Relaxed structures from a DFT study of these cases:
- aniline adsorbed on amorphous SiO2 with 4.1 F per nm²
- the reaction F* + aniline → NHPh* + HF on amorphous SiO2 with 4.1 F per nm²
- the reaction aniline → NHPh* + H* (by N-H scission, opening one of the surface's Si-O bonds) on amorphous SiO2 with 4.1 F per nm²

They can include metastable forms and reference structures, such as a clean host or a free molecule. Learned potentials proposed many of the starting structures, and made any amorphous part.

A slab (C6F5H12NO54Si29), relaxed in r2SCAN+rVV10 with the first 34 atoms held:
107
Lattice="12.0481 0 0 -0.1842 12.0409 0 0 0 30" pbc="T T F"
H 6.495 8.504 6
H 1.397 2.37 6.221
H 5.891 4.253 6.189
H 11.44 11.547 6.236
O 0.269 11.59 6.618
O 0.771 2.226 6.933
O 8.161 3.645 7.092
H 10.634 4.226 7.212
Si 6.606 3.958 7.436
Si 6.571 8.685 7.449
Si 0.771 0.764 7.654
O 7.192 10.182 7.744
H 2.94 4.14 7.884
Si 9.444 3.98 8.027
O 5.941 2.668 8.148
O 7.549 7.546 8.092
O 5.076 8.57 8.086
O 2.237 0.405 8.21
O 6.488 5.182 8.481
O 9.145 0.083 8.704
O 11.695 0.874 8.784
O 9.067 5.368 8.81
O 3.884 10.753 8.875
O 9.703 2.679 8.951
Si 7.654 6.183 8.968
Si 7.948 10.878 9
Si 3.326 0.06 9.346
Si 10.2 1.178 9.301
Si 4.285 9.267 9.312
O 8.806 9.659 9.647
O 2.968 8.441 9.835
O 6.863 11.426 10.101
O 5.329 9.28 10.562
O 2.308 11.819 10.685
Si 3.011 4.294 9.328
O 3.019 5.89 9.459
O 4.472 1.161 9.66
Si 5.357 2.515 9.659
O 4.379 3.744 9.99
O 1.8 3.582 10.139
O 7.319 6.449 10.524
Si 2.846 7.02 10.569
O 6.541 2.622 10.773
O 10.349 1.105 10.904
Si 9.183 9.484 11.222
O 1.395 6.789 11.255
O 10.659 10.034 11.496
O 11.742 3.283 11.567
O 4.127 7.033 11.58
Si 1.315 3.319 11.667
O 9.011 7.969 11.737
Si 7.1 11.498 11.709
O 9.045 3.188 11.759
Si 10.46 2.375 11.913
Si 4.973 8.39 11.918
Si 7.61 2.447 11.97
Si 7.676 7.079 11.96
Si 1.999 0.29 12.134
O 7.957 0.873 12.055
O 8.142 10.35 12.1
O 1.964 1.922 12.211
O 0.312 11.82 12.361
O 6.409 7.94 12.519
O 1.734 4.59 12.607
Si 1.183 6.124 12.729
O 5.845 11.367 12.73
Si 11.402 10.614 12.807
O 4.011 9.261 12.877
O 8.022 5.934 13.04
O 11.729 6.114 13.349
O 2.74 11.61 13.256
O 10.706 1.841 13.411
O 0.204 9.364 13.365
O 7.076 2.818 13.46
O 1.942 7.218 13.675
O 10.338 11.263 13.866
Si 3.35 10.272 13.957
Si 10.229 0.709 14.449
Si 1.129 8.469 14.352
Si 5.88 11.393 14.372
Si 8.559 5.66 14.522
F 9.152 4.191 14.588
O 8.707 1.063 14.84
Si 7.343 1.931 14.802
O 6.152 0.854 14.928
Si 11.364 6.403 14.945
O 2.264 9.494 14.877
F 7.109 10.545 14.863
O 4.531 10.75 14.942
O 9.755 6.626 14.987
H 0.593 2.64 15.391
O 0.103 7.766 15.396
H 2.917 1.816 15.512
F 7.372 5.764 15.534
C 1.39 3.305 15.702
F 11.087 0.861 15.76
C 2.698 2.847 15.766
N 11.797 5.101 15.948
F 7.267 2.881 16.045
H 11.125 4.346 15.993
C 1.088 4.628 16.033
C 3.726 3.705 16.142
H 4.747 3.35 16.195
C 2.116 5.479 16.442
C 3.426 5.019 16.479
H 4.217 5.689 16.793
H 1.882 6.489 16.75
